Relaxed structures from a DFT study of the gas-phase abstraction WH2Cp2 + NH2 → WHCp2 + NH3

They can include metastable forms and fragments. Learned potentials proposed many of the starting structures.

The reactants' complex (10 C, 14 H, 1 N and 1 W atoms, doublet), relaxed in ωB97X-D3(BJ):
26
pbc="F F F"
W 0.089 -0.156 0.102
C -0.749 0.358 -2.023
H -1.754 0.741 -2.19
C -0.376 -1.018 -1.944
H -1.029 -1.87 -2.121
C 1.042 -1.051 -1.697
H 1.657 -1.947 -1.652
C 1.522 0.302 -1.595
H 2.553 0.622 -1.463
C 0.399 1.156 -1.812
H 0.406 2.244 -1.792
C 1.06 -1.839 1.182
H 1.672 -2.586 0.681
C 1.545 -0.621 1.777
H 2.576 -0.275 1.816
C 0.427 0 2.413
H 0.45 0.947 2.948
C -0.721 -0.798 2.203
H -1.726 -0.565 2.548
C -0.354 -1.942 1.429
H -1.009 -2.767 1.159
H 0.205 1.483 0.553
H -1.56 0.258 0.228
N -2.082 3.187 -0.667
H -2.591 3.72 0.05
H -1.653 2.415 -0.135
